Relaxed structures from a DFT study of CH2C(C)NH2 adsorbed on Co(0001)

They can include metastable forms and reference structures, such as a clean host or a free molecule. Learned potentials proposed many of the starting structures, and made any amorphous part.

A slab (C3Co64H4N, net moment 102.2 μB), relaxed in rev-vdW-DF2 with the first 32 atoms held:
72
Lattice="9.913 0 0 -4.9565 8.5849 0 0 0 22.5" pbc="T T F"
Co 0 1.431 6
Co 2.478 1.431 6
Co 4.957 1.431 6
Co 7.435 1.431 6
Co -1.239 3.577 6
Co 1.239 3.577 6
Co 3.717 3.577 6
Co 6.196 3.577 6
Co -2.478 5.723 6
Co 0 5.723 6
Co 2.478 5.723 6
Co 4.957 5.723 6
Co -3.717 7.87 6
Co -1.239 7.87 6
Co 1.239 7.87 6
Co 3.717 7.87 6
Co 1.239 0.715 8.001
Co 3.717 0.715 8.001
Co 6.196 0.715 8.001
Co 8.674 0.715 8.001
Co 0 2.862 8.001
Co 2.478 2.862 8.001
Co 4.957 2.862 8.001
Co 7.435 2.862 8.001
Co -1.239 5.008 8.001
Co 1.239 5.008 8.001
Co 3.717 5.008 8.001
Co 6.196 5.008 8.001
Co -2.478 7.154 8.001
Co 0 7.154 8.001
Co 2.478 7.154 8.001
Co 4.957 7.154 8.001
Co 0.009 1.427 10.038
Co 7.434 1.429 10.03
Co -1.232 3.569 10.04
Co 1.239 3.576 10.025
Co 3.727 3.579 10.031
Co 6.197 3.567 10.039
Co -2.484 5.701 10.004
Co -0.001 5.722 10.024
Co 2.487 5.724 10.034
Co 4.97 5.731 10.046
Co -3.717 7.878 10.033
Co -1.232 7.887 10.046
Co 1.251 7.867 10.031
Co 3.735 7.863 10.046
Co 2.49 1.413 10.076
Co 4.947 1.42 10.05
Co 2.494 2.92 11.942
Co 6.201 0.704 11.974
Co 8.636 0.722 11.957
Co -0.003 2.881 11.98
Co 4.957 2.868 11.976
Co 7.433 2.859 11.976
Co -1.231 5.004 11.967
Co 1.243 5.023 11.966
Co 3.73 5.024 11.978
Co 6.202 4.977 11.984
Co -2.418 7.069 11.951
Co 0.018 7.138 11.957
Co 2.495 7.154 11.982
Co 3.747 0.726 12.104
Co 1.214 0.808 12.088
Co 4.939 7.134 12.077
C -3.613 7.767 13.173
C 1.762 0.306 13.953
C 0.874 1.409 14.102
N 3.182 0.485 14.16
H -0.165 1.193 14.362
H 1.263 2.343 14.52
H -1.321 8.201 14.46
H 3.407 1.249 14.803

A slab (C3Co64H4N, net moment 102.4 μB), relaxed in rev-vdW-DF2 with the first 32 atoms held:
72
Lattice="9.913 0 0 -4.9565 8.5849 0 0 0 22.5" pbc="T T F"
Co 0 1.431 6
Co 2.478 1.431 6
Co 4.957 1.431 6
Co 7.435 1.431 6
Co -1.239 3.577 6
Co 1.239 3.577 6
Co 3.717 3.577 6
Co 6.196 3.577 6
Co -2.478 5.723 6
Co 0 5.723 6
Co 2.478 5.723 6
Co 4.957 5.723 6
Co -3.717 7.87 6
Co -1.239 7.87 6
Co 1.239 7.87 6
Co 3.717 7.87 6
Co 1.239 0.715 8.001
Co 3.717 0.715 8.001
Co 6.196 0.715 8.001
Co 8.674 0.715 8.001
Co 0 2.862 8.001
Co 2.478 2.862 8.001
Co 4.957 2.862 8.001
Co 7.435 2.862 8.001
Co -1.239 5.008 8.001
Co 1.239 5.008 8.001
Co 3.717 5.008 8.001
Co 6.196 5.008 8.001
Co -2.478 7.154 8.001
Co 0 7.154 8.001
Co 2.478 7.154 8.001
Co 4.957 7.154 8.001
Co 0.008 1.429 10.035
Co 2.484 1.425 10.041
Co 4.957 1.429 10.048
Co 7.433 1.42 10.041
Co -1.235 3.574 10.031
Co 1.244 3.572 10.039
Co 3.727 3.576 10.044
Co 6.194 3.576 10.04
Co -2.468 5.724 10.033
Co 0.015 5.713 10.023
Co 2.479 5.72 10.038
Co 4.961 5.724 10.034
Co -3.712 7.865 10.036
Co 1.248 7.871 10.036
Co 3.719 7.866 10.034
Co -1.227 7.878 10.055
Co 1.238 0.707 11.977
Co 3.696 0.737 12.017
Co 8.699 0.723 11.961
Co -0.002 2.86 11.979
Co 2.466 2.876 11.968
Co 4.962 2.88 12.008
Co 7.459 2.88 11.959
Co -1.236 5.009 11.97
Co 1.244 4.983 11.986
Co 3.723 5.012 11.975
Co 6.2 5.015 11.973
Co -0.032 7.092 12.009
Co 2.53 7.122 12.041
Co -2.473 7.151 11.976
Co 4.955 7.154 11.978
Co 6.189 0.782 12.06
C 1.238 7.787 13.183
C 4.987 1.205 13.79
H 3.982 0.704 13.909
C 6.09 0.294 14.095
H 4.991 2.161 14.339
H 7.894 0.067 15.008
N 6.993 0.535 15.094
H 7.031 1.473 15.486

A slab (C3Co64H4N, net moment 102.4 μB), relaxed in rev-vdW-DF2 with the first 32 atoms held:
72
Lattice="9.913 0 0 -4.9565 8.5849 0 0 0 22.5" pbc="T T F"
Co 0 1.431 6
Co 2.478 1.431 6
Co 4.957 1.431 6
Co 7.435 1.431 6
Co -1.239 3.577 6
Co 1.239 3.577 6
Co 3.717 3.577 6
Co 6.196 3.577 6
Co -2.478 5.723 6
Co 0 5.723 6
Co 2.478 5.723 6
Co 4.957 5.723 6
Co -3.717 7.87 6
Co -1.239 7.87 6
Co 1.239 7.87 6
Co 3.717 7.87 6
Co 1.239 0.715 8.001
Co 3.717 0.715 8.001
Co 6.196 0.715 8.001
Co 8.674 0.715 8.001
Co 0 2.862 8.001
Co 2.478 2.862 8.001
Co 4.957 2.862 8.001
Co 7.435 2.862 8.001
Co -1.239 5.008 8.001
Co 1.239 5.008 8.001
Co 3.717 5.008 8.001
Co 6.196 5.008 8.001
Co -2.478 7.154 8.001
Co 0 7.154 8.001
Co 2.478 7.154 8.001
Co 4.957 7.154 8.001
Co 0.003 1.422 10.036
Co 2.482 1.431 10.037
Co 4.962 1.422 10.044
Co 7.437 1.43 10.047
Co 1.255 3.568 10.023
Co 3.725 3.575 10.039
Co 6.204 3.574 10.042
Co -2.471 5.72 10.036
Co 0.005 5.713 10.033
Co 2.483 5.72 10.031
Co 4.963 5.716 10.035
Co -3.713 7.869 10.034
Co -1.237 7.864 10.034
Co 1.24 7.871 10.04
Co 3.726 7.875 10.04
Co -1.241 3.561 10.055
Co 1.294 0.685 12.04
Co 3.717 0.707 11.975
Co 6.182 0.7 12.008
Co 0.037 2.917 12.01
Co 2.502 2.868 11.986
Co 4.938 2.863 11.968
Co 7.406 2.867 12.017
Co -1.234 5.003 11.977
Co 1.24 5.003 11.97
Co 3.718 5.008 11.979
Co 6.203 5.011 11.977
Co -0.004 7.145 11.972
Co 2.474 7.122 11.958
Co 4.963 7.127 11.96
Co -2.478 7.154 11.977
Co 8.613 0.685 12.057
C 0.072 1.468 13.182
C 7.647 1.5 13.793
H 7.575 2.619 13.913
C 8.989 1.003 14.092
H 6.823 1.014 14.339
H 5.139 8.136 14.987
N 9.237 0.092 15.082
H 3.489 8.161 15.461

A slab (C3Co64H4N, net moment 102.4 μB), relaxed in rev-vdW-DF2 with the first 32 atoms held:
72
Lattice="9.913 0 0 -4.9565 8.5849 0 0 0 22.5" pbc="T T F"
Co 0 1.431 6
Co 2.478 1.431 6
Co 4.957 1.431 6
Co 7.435 1.431 6
Co -1.239 3.577 6
Co 1.239 3.577 6
Co 3.717 3.577 6
Co 6.196 3.577 6
Co -2.478 5.723 6
Co 0 5.723 6
Co 2.478 5.723 6
Co 4.957 5.723 6
Co -3.717 7.87 6
Co -1.239 7.87 6
Co 1.239 7.87 6
Co 3.717 7.87 6
Co 1.239 0.715 8.001
Co 3.717 0.715 8.001
Co 6.196 0.715 8.001
Co 8.674 0.715 8.001
Co 0 2.862 8.001
Co 2.478 2.862 8.001
Co 4.957 2.862 8.001
Co 7.435 2.862 8.001
Co -1.239 5.008 8.001
Co 1.239 5.008 8.001
Co 3.717 5.008 8.001
Co 6.196 5.008 8.001
Co -2.478 7.154 8.001
Co 0 7.154 8.001
Co 2.478 7.154 8.001
Co 4.957 7.154 8.001
Co 0.006 1.438 10.035
Co 4.946 1.413 10.047
Co 7.447 1.436 10.026
Co -1.227 3.582 10.031
Co 1.244 3.568 10.031
Co 3.723 3.572 10.034
Co 6.2 3.565 10.029
Co -2.469 5.704 10.031
Co 2.487 5.723 10.028
Co 4.965 5.721 10.028
Co -3.723 7.882 9.992
Co 1.242 7.864 10.028
Co 3.72 7.865 10.04
Co 2.499 1.415 10.054
Co -0.005 5.731 10.07
Co -1.233 7.874 10.073
Co 6.243 0.748 11.934
Co 1.23 0.702 11.951
Co 8.694 0.723 11.975
Co 0.004 2.871 11.984
Co 2.482 2.854 11.973
Co 4.961 2.857 11.966
Co 7.45 2.878 11.973
Co 1.266 4.962 11.962
Co 3.725 4.998 11.966
Co 6.172 4.976 11.979
Co -2.568 7.098 11.97
Co 2.511 7.15 11.981
Co 4.961 7.147 11.968
Co 3.718 0.736 12.108
Co -1.243 5.012 12.099
Co 0.121 7.16 12.104
C -1.358 6.495 13.227
C -0.575 7.428 13.969
C 0.827 7.216 14.111
N 3.82 0.162 14.165
H 1.162 6.212 14.38
H 2.847 0.116 14.482
H 1.442 8.025 14.518
H 4.375 0.756 14.788

A slab (C3Co64H4N, net moment 102.4 μB), relaxed in rev-vdW-DF2 with the first 32 atoms held:
72
Lattice="9.913 0 0 -4.9565 8.5849 0 0 0 22.5" pbc="T T F"
Co 0 1.431 6
Co 2.478 1.431 6
Co 4.957 1.431 6
Co 7.435 1.431 6
Co -1.239 3.577 6
Co 1.239 3.577 6
Co 3.717 3.577 6
Co 6.196 3.577 6
Co -2.478 5.723 6
Co 0 5.723 6
Co 2.478 5.723 6
Co 4.957 5.723 6
Co -3.717 7.87 6
Co -1.239 7.87 6
Co 1.239 7.87 6
Co 3.717 7.87 6
Co 1.239 0.715 8.001
Co 3.717 0.715 8.001
Co 6.196 0.715 8.001
Co 8.674 0.715 8.001
Co 0 2.862 8.001
Co 2.478 2.862 8.001
Co 4.957 2.862 8.001
Co 7.435 2.862 8.001
Co -1.239 5.008 8.001
Co 1.239 5.008 8.001
Co 3.717 5.008 8.001
Co 6.196 5.008 8.001
Co -2.478 7.154 8.001
Co 0 7.154 8.001
Co 2.478 7.154 8.001
Co 4.957 7.154 8.001
Co 0.007 1.424 10.041
Co 2.479 1.428 10.048
Co 4.955 1.42 10.041
Co 7.443 1.429 10.035
Co -1.234 3.571 10.039
Co 1.249 3.576 10.044
Co 3.716 3.575 10.04
Co 6.2 3.574 10.031
Co -2.463 5.713 10.023
Co 0.001 5.72 10.037
Co 2.483 5.724 10.034
Co 4.967 5.724 10.033
Co -1.23 7.871 10.036
Co 1.24 7.865 10.034
Co 3.723 7.865 10.036
Co -3.706 7.878 10.055
Co 1.218 0.736 12.017
Co 6.221 0.722 11.961
Co 8.674 0.706 11.977
Co -0.012 2.876 11.968
Co 2.483 2.88 12.008
Co 4.981 2.88 11.959
Co 7.433 2.86 11.979
Co -1.234 4.982 11.986
Co 1.245 5.012 11.975
Co 3.723 5.015 11.972
Co 6.199 5.009 11.97
Co -2.509 7.093 12.009
Co 0.052 7.121 12.041
Co 2.477 7.154 11.977
Co 4.962 7.151 11.976
Co 3.712 0.783 12.06
C -1.238 7.787 13.183
C 2.513 1.205 13.789
H 1.509 0.704 13.906
C 3.616 0.295 14.094
H 2.515 2.16 14.339
H 5.421 0.066 15.004
N 4.52 0.535 15.093
H 4.564 1.477 15.476
